Relaxed surfaces of ZrOS (P213)

Miller indices refer to the conventional cell with roughly a = 5.7 Å. A slab's termination, or an adsorbate's site, needn't be the most stable one. Unless it was free, the lattice is the bulk crystal's, which may come from another functional.

A (111) slab (16 O, 16 S and 16 Zr atoms), relaxed in r2SCAN with the first 18 atoms held:
48
Lattice="8.0929 0 0 4.0464 7.0086 0 0 0 27.1488" pbc="T T F"
Zr 8.67 2.003 11.666
Zr 5.493 5.507 11.666
Zr 10.116 6.507 11.666
O 0 0 11.785
S 8.093 4.672 11.889
Zr 4.046 2.336 12.608
O 4.815 0.444 13.041
O 2.023 2.616 13.041
O 5.301 3.948 13.041
S 7.428 1.953 14.108
S 10.781 5.457 14.108
S 6.07 6.608 14.108
Zr 9.539 3.171 14.969
Zr 6.07 4.171 14.969
Zr 8.67 6.675 14.969
O 8.093 4.672 15.089
S 4.046 2.336 15.193
Zr 0 0 15.912
S 6.527 3.228 7.419
S 10.127 4.038 7.419
S 7.625 6.751 7.419
S 0 0 8.074
Zr 5.544 0.91 8.459
Zr 2.062 1.752 8.459
Zr 4.533 4.347 8.459
O 4.046 2.336 8.642
Zr 8.093 4.672 9.2
O 8.808 2.738 9.729
O 6.06 5.021 9.729
O 9.411 6.259 9.729
S 2.693 0.785 10.829
S 6.067 1.94 10.829
S 3.379 4.284 10.829
O 6.058 0.23 16.36
O 1.216 1.647 16.36
O 4.865 5.132 16.36
S 6.729 3.037 17.346
S 10.191 4.309 17.346
S 7.358 6.671 17.346
Zr 5.403 0.712 18.288
Zr 1.962 1.973 18.288
Zr 4.774 4.323 18.288
S 0 0 18.578
O 4.046 2.336 18.723
Zr 8.093 4.672 19.082
O 9.009 2.96 19.626
O 6.152 4.735 19.626
O 9.117 6.322 19.626

A (110) slab (12 O, 12 S and 12 Zr atoms), relaxed in r2SCAN:
36
Lattice="5.7225 0 0 0 8.0929 0 0 0 26.445" pbc="T T F"
S 0.575 1.761 7.466
S 5.426 5.497 7.936
O 3.352 2.918 8.224
Zr 0.936 7.578 8.467
Zr 1.837 4.041 8.772
O 2.461 6.096 8.781
O 5.056 0.018 9.493
Zr 4.634 2.113 9.475
S 2.375 0.655 10.247
O 0.529 3.287 10.156
Zr 3.857 6.589 10.196
S 3.317 4.071 10.888
S 0.482 6.076 11.497
S 5.246 1.379 12.205
Zr 1.017 3.457 12.203
O 3.394 6.844 12.224
Zr 1.826 0.008 12.809
O 2.319 2.014 12.995
O 5.18 4.056 13.45
Zr 4.687 6.061 13.636
Zr 3.878 2.613 14.242
S 2.384 4.691 14.24
O 0.532 7.319 14.221
S 3.344 8.087 14.948
S 0.456 1.998 15.557
S 5.236 5.415 16.198
Zr 0.996 7.573 16.249
O 3.39 2.783 16.289
Zr 1.773 3.956 16.97
O 2.195 6.052 16.952
Zr 4.698 2.029 17.673
O 5.323 8.066 17.664
Zr 3.797 6.585 17.978
O 0.491 3.152 18.221
S 2.565 0.573 18.509
S 3.437 4.309 18.979

A (221) slab (24 O, 24 S and 24 Zr atoms), relaxed in r2SCAN with the first 27 atoms held:
72
Lattice="8.0929 0 0 4.0464 12.1393 0 0 0 27.0961" pbc="T T F"
O 2.023 5.301 11.375
S 4.046 0.221 11.614
S 10.781 8.324 11.628
O 4.815 3.21 11.966
Zr 8.67 9.731 12.126
S 7.428 4.952 12.582
Zr 6.07 7.321 12.807
O 8.093 7.837 12.786
Zr 4.046 10.308 12.942
O 5.301 11.978 12.92
Zr 9.539 6.359 13.079
S 2.023 2.688 13.223
O 10.116 10.696 13.282
S 6.734 1.58 13.536
S 4.046 5.617 13.522
O 4.815 8.605 13.874
Zr 4.623 2.987 14.033
S 7.428 10.348 14.49
Zr 2.023 0.577 14.715
O 4.046 1.093 14.694
Zr 8.093 3.564 14.849
O 9.347 5.233 14.827
Zr 9.539 11.755 14.987
S 10.116 8.083 15.13
O 6.07 3.952 15.19
S 6.734 6.975 15.443
S 4.046 11.012 15.429
S 10.405 10.493 7.512
S 6.638 9.652 7.707
S 3.596 6.329 8.603
Zr 4.625 10.782 8.597
O 5.219 0.983 9.1
Zr 10.205 8.519 9.119
S 8.205 6.773 9.178
Zr 8.12 11.57 9.187
Zr 5.659 7.582 9.314
O 4.141 9.011 9.252
O 2.025 0.002 9.353
S 6.129 4.059 9.364
S 2.557 3.054 9.618
O 8.874 9.855 10.066
Zr 8.596 4.329 10.32
Zr 5.978 1.911 10.734
S 11.506 11.671 10.699
O 8.041 2.385 10.809
Zr 4.037 4.857 10.959
O 5.36 6.565 11.032
Zr 1.467 1.014 11.138
S 6.109 9.429 11.295
O 0.827 1.904 15.775
Zr 4.587 8.341 15.949
S 3.339 3.612 16.333
Zr 10.048 6.036 16.611
O 9.362 10.664 16.778
S 6.166 1.394 16.919
Zr 5.43 4.923 16.906
O 4.026 6.513 16.861
Zr 8.16 8.925 16.881
O 6.063 9.298 17.015
S 2.756 0.237 17.223
S 8.101 4.304 17.417
O 8.954 7.284 17.651
Zr 0.8 1.774 17.862
Zr 5.554 10.541 18.494
Zr 10.159 11.557 18.483
Zr 4.155 2.226 18.551
O 5.144 3.966 18.6
S 3.466 9.23 18.587
O 0.099 0.042 18.754
O 2.213 2.435 19.054
S 7.812 9.898 19.331
O 5.079 0.735 19.526
